Relaxed structures: Fm-3m CaO(100) on Pna21 MgSiN2(100)

6 cells of CaO(100) on 2 of MgSiN2(100), with [011] along [010]; the film is strained by −2.2% and −4.9% in the plane and +2.0% along its normal. The learned potential PET-MAD placed the film on the substrate, for up to three pairs of terminations. DFT then relaxed up to 6 Å on each side of the interface, with the rest of the substrate held and the rest of the film rigid, and the same atoms of each slab alone.

The interface (48 Ca, 28 Mg, 56 N, 48 O and 28 Si atoms), relaxed in r2SCAN+rVV10:
208
Lattice="0 6.4453 0 -9.9478 0 0 0 0 50.4" pbc="T T F"
N -9.553 5.487 7.097
N -4.579 5.487 7.097
Mg -7.543 5.611 7.144
Mg -2.569 5.611 7.144
N -9.253 2.598 7.445
N -4.279 2.598 7.445
Si -7.636 2.469 7.659
Si -2.662 2.469 7.659
N -6.752 3.856 7.888
N -1.778 3.856 7.888
Mg -4.978 0.757 7.996
Mg -0.004 0.757 7.996
Si -4.991 4.114 7.95
Si -0.017 4.114 7.95
N -7.063 0.973 8.194
N -2.089 0.973 8.194
N -9.584 4.202 9.717
N -4.61 4.202 9.717
Si -7.539 0.785 9.924
Si -2.565 0.785 9.924
Mg -7.463 4.057 9.894
Mg -2.489 4.057 9.894
N -9.252 0.611 10.01
N -4.278 0.611 10.01
N -6.755 5.838 10.539
N -1.781 5.838 10.539
Si -5.024 5.625 10.633
Si -0.05 5.625 10.633
Mg -4.976 2.423 10.697
Mg -0.002 2.423 10.697
N -7.082 2.216 10.829
N -2.108 2.216 10.829
N -9.565 5.444 12.325
N -4.591 5.444 12.325
Si -7.525 2.414 12.528
Si -2.551 2.414 12.528
Mg -7.463 5.654 12.456
Mg -2.489 5.654 12.456
N -9.254 2.606 12.64
N -4.28 2.606 12.64
N -6.767 3.839 13.155
N -1.793 3.839 13.155
Mg -4.976 0.792 13.339
Mg -0.003 0.792 13.339
Si -5.038 4.031 13.267
Si -0.065 4.031 13.267
N -7.078 1.001 13.471
N -2.104 1.001 13.471
N -9.565 4.224 14.955
N -4.591 4.224 14.955
Mg -7.463 4.014 15.087
Mg -2.489 4.014 15.087
Si -7.525 0.809 15.158
Si -2.551 0.809 15.158
N -9.254 0.616 15.271
N -4.28 0.616 15.271
N -6.767 5.829 15.785
N -1.793 5.829 15.785
Si -5.038 5.637 15.898
Si -0.065 5.637 15.898
Mg -4.976 2.431 15.969
Mg -0.003 2.431 15.969
N -7.078 2.221 16.101
N -2.104 2.221 16.101
N -9.565 5.444 17.585
N -4.591 5.444 17.585
Mg -7.463 5.654 17.717
Mg -2.489 5.654 17.717
Si -7.525 2.414 17.789
Si -2.551 2.414 17.789
N -9.254 2.606 17.901
N -4.28 2.606 17.901
N -6.767 3.839 18.416
N -1.793 3.839 18.416
Si -5.038 4.031 18.528
Si -0.065 4.031 18.528
Mg -4.976 0.792 18.6
Mg -0.003 0.792 18.6
N -7.078 1.001 18.732
N -2.104 1.001 18.732
N -9.58 4.226 20.216
N -4.58 4.223 20.243
Mg -7.463 3.986 20.321
Si -7.51 0.795 20.386
Si -2.567 0.822 20.444
Mg -2.494 4.043 20.355
N -9.248 0.628 20.529
N -4.288 0.607 20.562
N -6.755 5.803 20.982
Si -0.072 5.652 21.15
N -1.797 5.848 21.067
Mg -0.11 2.421 21.202
Si -5.038 5.633 21.185
N -7.003 2.204 21.257
Mg -4.862 2.437 21.332
N -2.219 2.264 21.401
N -9.527 5.455 22.816
Mg -7.478 5.584 22.835
Si -7.553 2.336 22.878
N -4.646 5.46 22.961
N -9.246 2.632 23.051
Mg -2.438 5.684 23.062
Si -2.443 2.363 23.198
N -4.24 2.6 23.479
N -6.848 3.755 23.547
Si -9.924 4.047 23.704
Mg -9.659 0.824 23.844
N -7.31 0.911 23.837
N -1.679 3.84 23.764
Si -5.198 4.032 23.834
Mg -5.271 0.837 23.983
N -1.832 0.976 24.007
O -9.345 4.277 25.329
O -5.363 4.329 25.517
Ca -7.506 2.559 25.685
Ca -7.476 5.93 25.871
Ca -1.078 2.558 25.96
O -9.242 0.985 26.079
O -5.665 0.998 26.139
Ca -1.076 5.887 26.066
Ca -4.01 2.607 26.267
Ca -4.027 5.863 26.483
O -2.495 4.242 26.602
O -2.542 1.014 26.712
O -7.473 5.801 28.392
Ca -9.156 1.016 28.5
Ca -5.847 1.027 28.593
O -7.482 2.651 28.552
O -4.225 2.643 28.746
Ca -9.151 4.227 28.742
Ca -2.466 1.026 28.842
O -0.785 2.631 28.794
Ca -5.837 4.223 28.794
Ca -2.462 4.216 28.785
O -4.223 5.828 28.784
O -0.79 5.832 28.762
O -9.137 1.008 31.163
O -5.821 1.008 31.163
O -2.505 1.008 31.163
Ca -7.479 2.62 31.163
Ca -4.163 2.62 31.163
Ca -0.847 2.62 31.163
O -9.137 4.231 31.163
O -5.821 4.231 31.163
O -2.505 4.231 31.163
Ca -7.479 5.842 31.163
Ca -4.163 5.842 31.163
Ca -0.847 5.842 31.163
Ca -9.137 1.008 33.607
Ca -5.821 1.008 33.607
Ca -2.505 1.008 33.607
O -7.479 2.62 33.607
O -4.163 2.62 33.607
O -0.847 2.62 33.607
Ca -9.137 4.231 33.607
Ca -5.821 4.231 33.607
Ca -2.505 4.231 33.607
O -7.479 5.842 33.607
O -4.163 5.842 33.607
O -0.847 5.842 33.607
O -9.137 1.008 36.051
O -5.821 1.008 36.051
O -2.505 1.008 36.051
Ca -7.479 2.62 36.051
Ca -4.163 2.62 36.051
Ca -0.847 2.62 36.051
O -9.137 4.231 36.051
O -5.821 4.231 36.051
O -2.505 4.231 36.051
Ca -7.479 5.842 36.051
Ca -4.163 5.842 36.051
Ca -0.847 5.842 36.051
Ca -9.137 1.008 38.495
Ca -5.821 1.008 38.495
Ca -2.505 1.008 38.495
O -7.479 2.62 38.495
O -4.163 2.62 38.495
O -0.847 2.62 38.495
Ca -9.137 4.231 38.495
Ca -5.821 4.231 38.495
Ca -2.505 4.231 38.495
O -7.479 5.842 38.495
O -4.163 5.842 38.495
O -0.847 5.842 38.495
O -9.136 1.009 40.912
O -5.82 1.009 40.912
O -2.505 1.009 40.912
Ca -7.475 2.621 40.929
Ca -4.16 2.621 40.929
Ca -0.844 2.621 40.929
O -9.136 4.231 40.912
O -5.82 4.231 40.912
O -2.505 4.231 40.912
Ca -7.475 5.843 40.929
Ca -4.16 5.843 40.929
Ca -0.844 5.843 40.929
O -7.478 2.617 43.306
O -4.162 2.617 43.306
O -0.846 2.617 43.306
O -7.478 5.84 43.306
O -4.162 5.84 43.306
O -0.846 5.84 43.306
Ca -9.135 1.006 43.353
Ca -5.819 1.006 43.353
Ca -2.503 1.006 43.353
Ca -9.135 4.229 43.353
Ca -5.819 4.229 43.353
Ca -2.503 4.229 43.353

The strained slab of Fm-3m CaO(100) alone (48 Ca and 48 O atoms), relaxed in r2SCAN+rVV10:
96
Lattice="0 6.4453 0 -9.9478 0 0 0 0 30.24" pbc="T T F"
O -9.136 0.996 6.64
O -5.82 0.996 6.64
O -2.504 0.996 6.64
Ca -7.478 2.607 6.611
Ca -4.162 2.607 6.612
Ca -0.847 2.607 6.613
O -9.136 4.219 6.639
O -5.82 4.219 6.64
O -2.504 4.219 6.64
Ca -7.478 5.83 6.613
Ca -4.162 5.83 6.611
Ca -0.846 5.83 6.611
Ca -9.136 0.997 9.024
Ca -5.821 0.997 9.024
Ca -2.505 0.996 9.024
O -7.479 2.608 9.013
O -4.162 2.608 9.013
O -0.847 2.608 9.013
Ca -9.136 4.219 9.024
Ca -5.821 4.219 9.024
Ca -2.505 4.219 9.024
O -7.479 5.831 9.013
O -4.163 5.831 9.013
O -0.847 5.831 9.013
O -9.136 0.997 11.453
O -5.821 0.997 11.453
O -2.505 0.997 11.453
Ca -7.479 2.609 11.453
Ca -4.163 2.609 11.453
Ca -0.847 2.609 11.453
O -9.136 4.22 11.453
O -5.821 4.22 11.453
O -2.505 4.22 11.453
Ca -7.479 5.831 11.453
Ca -4.163 5.831 11.453
Ca -0.847 5.831 11.453
Ca -9.136 0.997 13.896
Ca -5.821 0.997 13.896
Ca -2.505 0.997 13.896
O -7.479 2.609 13.896
O -4.163 2.609 13.896
O -0.847 2.609 13.896
Ca -9.136 4.22 13.896
Ca -5.821 4.22 13.896
Ca -2.505 4.22 13.896
O -7.479 5.831 13.896
O -4.163 5.831 13.896
O -0.847 5.831 13.896
O -9.136 0.997 16.34
O -5.821 0.997 16.34
O -2.505 0.997 16.34
Ca -7.479 2.609 16.34
Ca -4.163 2.609 16.34
Ca -0.847 2.609 16.34
O -9.136 4.22 16.34
O -5.821 4.22 16.34
O -2.505 4.22 16.34
Ca -7.479 5.831 16.34
Ca -4.163 5.831 16.34
Ca -0.847 5.831 16.34
Ca -9.136 0.997 18.784
Ca -5.821 0.997 18.784
Ca -2.505 0.997 18.784
O -7.479 2.609 18.784
O -4.163 2.609 18.784
O -0.847 2.609 18.784
Ca -9.136 4.22 18.784
Ca -5.821 4.22 18.784
Ca -2.505 4.22 18.784
O -7.479 5.831 18.784
O -4.163 5.831 18.784
O -0.847 5.831 18.784
O -9.136 0.998 21.202
O -5.82 0.998 21.202
O -2.504 0.998 21.202
Ca -7.475 2.61 21.218
Ca -4.159 2.61 21.218
Ca -0.844 2.61 21.218
O -9.136 4.22 21.202
O -5.82 4.22 21.202
O -2.504 4.22 21.202
Ca -7.475 5.832 21.218
Ca -4.159 5.832 21.218
Ca -0.844 5.832 21.218
Ca -9.135 0.995 23.643
Ca -5.819 0.995 23.643
Ca -2.503 0.995 23.643
O -7.478 2.606 23.596
O -4.162 2.606 23.596
O -0.846 2.606 23.596
Ca -9.135 4.218 23.643
Ca -5.819 4.218 23.643
Ca -2.503 4.218 23.643
O -7.478 5.829 23.596
O -4.162 5.829 23.596
O -0.846 5.829 23.596
